Relaxed point defects in LaScS3 (Pnma)

Each is one defect in a periodic cell, named by the atoms that it adds and removes. Nearby atoms may have rearranged, and its site needn't be the most stable one. Unless it was free, the lattice is the bulk crystal's, which may come from another functional.

P in place of one S atom (La12PS35Sc12, charge +1), relaxed in r2SCAN+rVV10:
60
Lattice="-7.1937 0 6.5453 0 -9.6029 6.5453 7.1937 9.6029 6.5453" pbc="T T T"
S -1.397 0.461 2.076
La 0.631 2.307 2.915
Sc -3.597 0.036 3.326
La -0.653 -2.381 3.54
S 1.345 -0.47 4.424
S -2.248 -4.354 5.409
S -2.239 -0.47 5.412
S -0.163 2.559 5.714
S -0.205 -7.223 5.845
La -4.285 -2.423 6.206
Sc 0.005 0.119 6.509
Sc -0.005 -4.8 6.554
La 4.297 2.378 6.677
La -2.897 2.484 6.735
S 0.166 -2.344 7.163
S 2.205 -5.321 7.749
S -4.936 0.578 7.671
S 2.299 4.285 7.692
S 2.213 0.569 7.768
S -1.346 0.611 8.65
S 5.822 4.178 8.628
S -1.374 4.344 8.57
S -1.341 -5.3 8.684
S 3.967 -2.378 8.865
S -3.588 -2.365 8.995
S 3.769 7.153 9.438
La 0.646 2.556 9.479
Sc -3.644 -4.784 9.799
Sc 3.599 -4.696 9.789
La -0.921 -2.373 9.8
Sc 3.653 -0.068 9.771
Sc -3.624 0.075 9.785
Sc 3.636 4.661 9.868
S -3.817 -7.179 10.583
S -3.928 2.505 10.556
S 3.249 2.271 10.653
S -5.869 -4.286 10.981
P 1.486 -3.502 11.032
S 1.342 5.26 10.984
S 1.499 -1.316 11.054
S -2.256 -4.178 11.87
S 4.969 -0.568 11.891
S -2.244 -0.543 11.864
S -2.199 5.277 11.902
S -0.173 2.262 12.23
La -4.313 -2.374 12.805
Sc 0.006 -4.606 13.055
Sc 0.005 -0.122 13.128
Sc 0.025 4.69 13.083
Sc 0 9.554 13.089
La 3.179 -2.455 13.244
La 4.285 2.383 13.316
S 0.202 7.138 13.835
S 0.391 -2.379 14.091
S 2.276 0.496 14.258
S 2.224 4.174 14.278
S -1.363 0.557 15.14
La 0.672 2.361 16.187
La -0.678 -2.439 16.679
S 1.333 -0.526 17.536

P in place of one S atom (La12PS35Sc12, charge +3), loosely relaxed in r2SCAN+rVV10:
60
Lattice="-7.1937 0 6.5453 0 -9.6029 6.5453 7.1937 9.6029 6.5453" pbc="T T T"
S -1.441 0.471 2.056
La 0.559 2.231 2.969
Sc -3.622 0.014 3.315
La -0.687 -2.421 3.555
S 3.158 2.367 4.276
S 1.301 -0.486 4.381
S -2.294 -4.315 5.404
S -2.27 -0.451 5.407
S 5.014 5.449 5.461
S -0.201 2.497 5.716
S -0.15 -7.194 5.929
La -4.274 -2.398 6.322
Sc -0.113 -4.766 6.55
Sc 0.002 0.082 6.505
Sc 7.186 9.554 6.565
La -2.902 2.408 6.651
Sc -0.062 4.811 6.663
La 4.311 2.339 6.902
S 0.136 -2.336 7.109
S 2.258 4.291 7.645
S 2.236 0.502 7.739
S -4.926 0.623 7.707
S 2.127 -5.163 8.072
S -1.362 0.588 8.633
S -1.309 -5.258 8.748
S -1.251 4.169 8.663
S 5.842 4.215 8.686
S 3.686 -2.551 8.987
S -3.521 -2.363 9.118
S 3.781 7.187 9.25
P 1.944 -3.641 9.618
La 0.745 2.33 9.648
Sc -3.61 -4.797 9.829
La -0.8 -2.265 9.849
Sc 3.585 -0.035 9.848
Sc -3.607 0.073 9.803
Sc 3.579 4.765 9.825
Sc -3.221 4.489 10.047
S -3.84 -7.195 10.56
S 3.429 2.348 10.556
S 1.411 -0.73 11.016
S 1.339 5.309 11.014
S -5.839 -4.31 11.057
S 4.979 -0.566 11.887
S -2.232 -0.527 11.872
S -2.228 -4.238 11.955
S -0.236 2.371 12.327
La -4.324 -2.325 12.653
La 3.03 -2.311 13.117
Sc 0.007 -0.026 13.057
Sc 0.051 4.769 13.158
La 4.269 2.392 13.316
S 0.254 -2.437 13.818
S 0.256 7.185 13.922
S 2.244 0.505 14.271
S 2.243 4.197 14.316
S -1.366 0.386 15.187
La 0.631 2.336 16.219
La -0.622 -2.397 16.607
S 1.335 -0.551 17.569

P in place of one S atom (La12PS35Sc12, charge +2, atomic moments summing to 0.6 μB), loosely relaxed in r2SCAN+rVV10:
60
Lattice="-7.1937 0 6.5453 0 -9.6029 6.5453 7.1937 9.6029 6.5453" pbc="T T T"
S -1.408 0.438 2.063
La 0.609 2.277 2.915
Sc -3.595 0.038 3.33
La -0.644 -2.4 3.53
S 1.325 -0.476 4.437
S -2.252 -4.36 5.405
S -2.247 -0.474 5.418
S -0.191 2.535 5.721
S -0.194 -7.218 5.878
La -4.292 -2.432 6.212
Sc -0.012 0.098 6.522
Sc -0.017 -4.794 6.575
La 4.303 2.369 6.687
La -2.94 2.462 6.733
S 0.164 -2.345 7.207
S 2.298 4.299 7.641
S -4.943 0.57 7.682
S 2.179 -5.302 7.835
S 2.22 0.553 7.765
S 5.823 4.167 8.614
S -1.359 4.32 8.571
S -1.343 -5.294 8.706
S -1.365 0.611 8.66
S 3.918 -2.416 8.914
S -3.631 -2.359 9.014
S 3.767 7.151 9.444
La 0.677 2.528 9.467
Sc -3.648 -4.783 9.802
La -0.991 -2.321 9.801
Sc 3.681 -0.053 9.756
Sc -3.651 0.083 9.804
Sc -3.506 4.847 9.801
Sc 3.642 4.663 9.854
S -3.813 -7.179 10.579
S 3.27 2.27 10.636
S -3.958 2.502 10.59
S -5.863 -4.292 11.012
P 1.518 -3.341 10.99
S 1.493 -1.206 11.016
S 1.345 5.252 10.963
S -2.256 -4.177 11.886
S 5.003 -0.559 11.854
S -2.257 -0.535 11.877
S -2.173 5.3 11.892
S -0.175 2.264 12.209
La -4.326 -2.371 12.813
Sc -0.048 -4.677 13.073
Sc 0.008 -0.092 13.112
Sc 0.043 4.689 13.078
Sc 0.01 9.549 13.087
La 3.278 -2.398 13.261
La 4.282 2.388 13.317
S 0.191 7.134 13.832
S 0.421 -2.416 13.957
S 2.279 0.486 14.25
S 2.222 4.173 14.286
S -1.336 0.521 15.133
La 0.666 2.362 16.214
La -0.643 -2.435 16.62
S 1.337 -0.529 17.531
